Relaxed structures: P63mc CdS(10-10) on Fd-3m ZnAl2S4(111)

3 cells of CdS(10-10) on 2 of ZnAl2S4(111), with [0001] along [1-10]; the film is strained by +4.4% and −1.8% in the plane and −1.3% along its normal. The learned potential PET-MAD placed the film on the substrate, for up to three pairs of terminations. DFT then relaxed up to 6 Å on each side of the interface, with the rest of the substrate held and the rest of the film rigid, and the same atoms of each slab alone.

The interface (32 Al, 36 Cd, 100 S and 16 Zn atoms), relaxed in r2SCAN+rVV10:
184
Lattice="-3.5291 6.1126 0 -10.5874 -6.1126 0 0 0 56" pbc="T T F"
Al -7.093 4.054 6.683
Zn -3.343 2.145 7.329
S -12.106 -2.916 7.406
S -8.985 -2.914 7.45
S -10.545 -0.215 7.453
Zn -10.836 1.893 7.548
S -3.549 -0.081 7.564
S -8.785 3.069 7.572
S -5.378 3.071 7.564
S -3.549 6.099 7.628
S -7.033 0.005 7.674
Al -10.546 -4.05 8.806
Al -12.31 -0.998 8.807
Al -8.848 -1.034 8.847
Al -5.424 -0.991 9.038
Al -7.098 1.902 9.037
Al -5.151 5.176 9.03
S -10.593 -2.041 10.207
S -7.049 4.075 10.173
S -8.965 -5.177 10.319
S -1.633 0.988 10.346
S -3.49 4.203 10.346
S -7.094 -1.911 10.373
S -8.733 0.922 10.377
S -5.387 0.963 10.381
Zn -7.117 -4.108 11.135
Zn -3.49 2.06 11.149
Al -7.058 0 11.826
Al 0 0 11.826
Zn -10.587 -2.038 12.546
Zn -3.529 -2.037 12.546
S -10.587 -4.225 13.32
S -12.482 -0.944 13.32
S -8.693 -0.944 13.32
S -5.423 -0.944 13.32
S -1.635 -0.944 13.32
S -7.058 1.888 13.32
S -7.058 -4.075 13.426
S -3.529 2.037 13.426
Al -8.823 -5.094 14.707
Al -7.058 -2.038 14.707
Al -8.823 1.019 14.707
Al -5.294 1.019 14.707
Al -1.765 1.019 14.707
Al -3.529 4.075 14.707
S -7.058 0 15.989
S 0 0 15.989
S -8.693 -3.131 16.095
S -5.423 -3.131 16.095
S -10.587 0.15 16.095
S -3.529 0.15 16.095
S -5.164 2.981 16.095
S -1.894 2.981 16.095
Zn -10.587 -2.038 16.869
Zn -3.529 -2.037 16.869
Al -7.058 -4.075 17.589
Al -3.529 2.037 17.589
Zn -7.058 0 18.309
Zn 0 0 18.309
S -8.693 -5.019 19.083
S -7.058 -2.188 19.083
S -8.953 1.094 19.083
S -5.164 1.094 19.083
S -1.894 1.094 19.083
S -3.529 3.925 19.083
S -10.587 -2.038 19.189
S -3.529 -2.037 19.189
Al -8.823 -3.056 20.47
Al -5.294 -3.056 20.47
Al -10.587 0 20.47
Al -3.529 0 20.47
Al -5.294 3.056 20.47
Al -1.765 3.056 20.47
S -7.058 -4.075 21.752
S -3.529 2.037 21.752
S -10.587 -3.925 21.858
S -12.222 -1.094 21.858
S -8.953 -1.094 21.858
S -5.164 -1.094 21.858
S -1.894 -1.094 21.858
S -7.058 2.187 21.858
Zn -7.058 0 22.632
Zn 0 0 22.632
Al -10.587 -2.038 23.352
Al -3.529 -2.037 23.352
Zn -7.069 -4.074 24.035
Zn -3.512 2.054 24.072
S -12.229 -2.989 24.844
S -8.932 -3.008 24.843
S -5.184 -2.976 24.839
S -10.597 -0.126 24.817
S -5.416 3.17 24.826
S -3.502 -0.153 24.851
S -10.548 -6.063 24.985
S -7.057 -0.005 24.965
Al -8.919 -1.072 26.181
Al -5.235 -1.014 26.208
Al -7.023 2.093 26.162
Al -10.62 -4.061 26.34
Al -12.315 -1.034 26.299
Al -1.728 -0.969 26.262
S -10.584 -2.057 27.489
S -5.289 1.011 27.533
S -8.694 0.971 27.563
S -7.117 4.007 27.606
S -3.552 4.237 27.558
S -7.044 -1.803 27.678
S -1.63 0.88 27.74
Zn -7.093 -4.025 27.801
S -12.452 0.932 27.767
Zn -3.361 2.14 28.389
Al -6.951 0.189 28.773
Cd -4.327 5.339 29.829
Cd -7.83 3.271 30.113
S -10.146 -1.169 30.47
Cd -11.555 0.837 30.506
S -3.313 2.89 30.564
S -6.817 0.891 30.821
S -6.592 -3.241 31.282
Cd -11.525 -3.01 31.406
S -2.965 -1.152 31.372
S -10.298 -5.276 31.496
Cd -4.335 0.929 31.671
Cd -8.086 -1.224 31.774
Cd -9.741 2.049 33.749
Cd -13.249 -0.08 33.826
Cd -6.187 4.066 33.775
S -11.962 -2.281 33.855
S -4.936 1.831 33.94
S -8.466 -0.171 34.001
S -8.424 -4.323 35.028
S -4.895 -2.285 35.028
Cd -9.711 -2.097 35.017
S -1.366 -0.248 35.028
Cd -6.182 -0.06 35.017
Cd -2.653 1.978 35.017
S -10.186 -1.266 37.376
S -6.657 0.772 37.376
Cd -11.477 0.958 37.387
S -3.128 2.809 37.376
Cd -7.948 2.995 37.387
Cd -4.419 5.033 37.387
S -10.188 -5.341 38.576
S -6.659 -3.304 38.576
Cd -11.476 -3.116 38.565
S -3.13 -1.266 38.576
Cd -7.947 -1.078 38.565
Cd -4.418 0.959 38.565
S -11.951 -2.285 40.924
S -8.422 -0.247 40.924
Cd -13.241 -0.061 40.935
S -4.893 1.791 40.924
Cd -9.712 1.976 40.935
Cd -6.183 4.014 40.935
S -8.424 -4.323 42.124
S -4.895 -2.285 42.124
Cd -9.711 -2.097 42.112
S -1.366 -0.248 42.124
Cd -6.182 -0.06 42.112
Cd -2.653 1.978 42.112
S -10.186 -1.266 44.472
S -6.657 0.772 44.472
Cd -11.477 0.958 44.483
S -3.128 2.809 44.472
Cd -7.948 2.995 44.483
Cd -4.419 5.033 44.483
Cd -11.449 -3.154 45.598
Cd -7.92 -1.116 45.598
Cd -4.391 0.921 45.598
S -10.173 -5.374 45.689
S -6.644 -3.337 45.689
S -3.115 -1.299 45.689
S -11.902 -2.361 48.005
S -8.373 -0.324 48.005
S -4.844 1.714 48.005
Cd -13.221 -0.085 48.115
Cd -9.692 1.952 48.115
Cd -6.163 3.99 48.115
Cd -9.468 -2.504 48.603
Cd -5.939 -0.466 48.603
Cd -2.41 1.571 48.603
S -8.322 -4.496 49.336
S -4.793 -2.458 49.336
S -1.264 -0.421 49.336

The strained slab of P63mc CdS(10-10) alone (36 Cd and 36 S atoms), relaxed in r2SCAN+rVV10:
72
Lattice="-3.5291 6.1126 0 -10.5874 -6.1126 0 0 0 33.6" pbc="T T F"
S -10.088 -1.42 7.218
S -6.558 0.617 7.216
S -3.03 2.654 7.216
Cd -11.235 0.571 7.947
Cd -7.706 2.609 7.946
Cd -4.179 4.647 7.946
Cd -11.458 -3.124 8.433
Cd -7.927 -1.087 8.433
Cd -4.398 0.949 8.433
S -10.139 -5.402 8.544
S -6.609 -3.364 8.545
S -3.08 -1.328 8.544
S -11.934 -2.305 10.863
S -8.405 -0.267 10.863
Cd -13.213 -0.085 10.949
S -4.875 1.771 10.863
Cd -9.684 1.953 10.948
Cd -6.156 3.99 10.95
S -8.421 -4.31 12.076
S -4.892 -2.273 12.076
Cd -9.708 -2.084 12.065
S -1.363 -0.235 12.076
Cd -6.179 -0.047 12.065
Cd -2.65 1.99 12.065
S -10.183 -1.253 14.424
S -6.654 0.784 14.424
Cd -11.474 0.97 14.435
S -3.125 2.822 14.424
Cd -7.945 3.008 14.435
Cd -4.416 5.045 14.435
S -10.185 -5.329 15.624
S -6.656 -3.291 15.624
Cd -11.473 -3.103 15.613
S -3.127 -1.254 15.624
Cd -7.944 -1.066 15.613
Cd -4.415 0.972 15.613
S -11.948 -2.272 17.972
S -8.419 -0.234 17.972
Cd -13.239 -0.049 17.983
S -4.89 1.803 17.972
Cd -9.709 1.989 17.983
Cd -6.18 4.026 17.983
S -8.421 -4.31 19.172
S -4.892 -2.273 19.172
Cd -9.708 -2.084 19.16
S -1.363 -0.235 19.172
Cd -6.179 -0.047 19.16
Cd -2.65 1.99 19.16
S -10.183 -1.253 21.52
S -6.654 0.784 21.52
Cd -11.474 0.97 21.531
S -3.125 2.822 21.52
Cd -7.945 3.008 21.531
Cd -4.416 5.045 21.531
Cd -11.446 -3.141 22.646
Cd -7.917 -1.104 22.646
Cd -4.388 0.934 22.646
S -10.17 -5.362 22.737
S -6.641 -3.324 22.737
S -3.112 -1.287 22.737
S -11.899 -2.349 25.053
S -8.37 -0.311 25.053
S -4.841 1.726 25.053
Cd -13.218 -0.073 25.163
Cd -9.689 1.965 25.163
Cd -6.16 4.002 25.163
Cd -9.465 -2.491 25.651
Cd -5.936 -0.454 25.651
Cd -2.407 1.584 25.651
S -8.319 -4.483 26.384
S -4.79 -2.446 26.384
S -1.26 -0.408 26.384
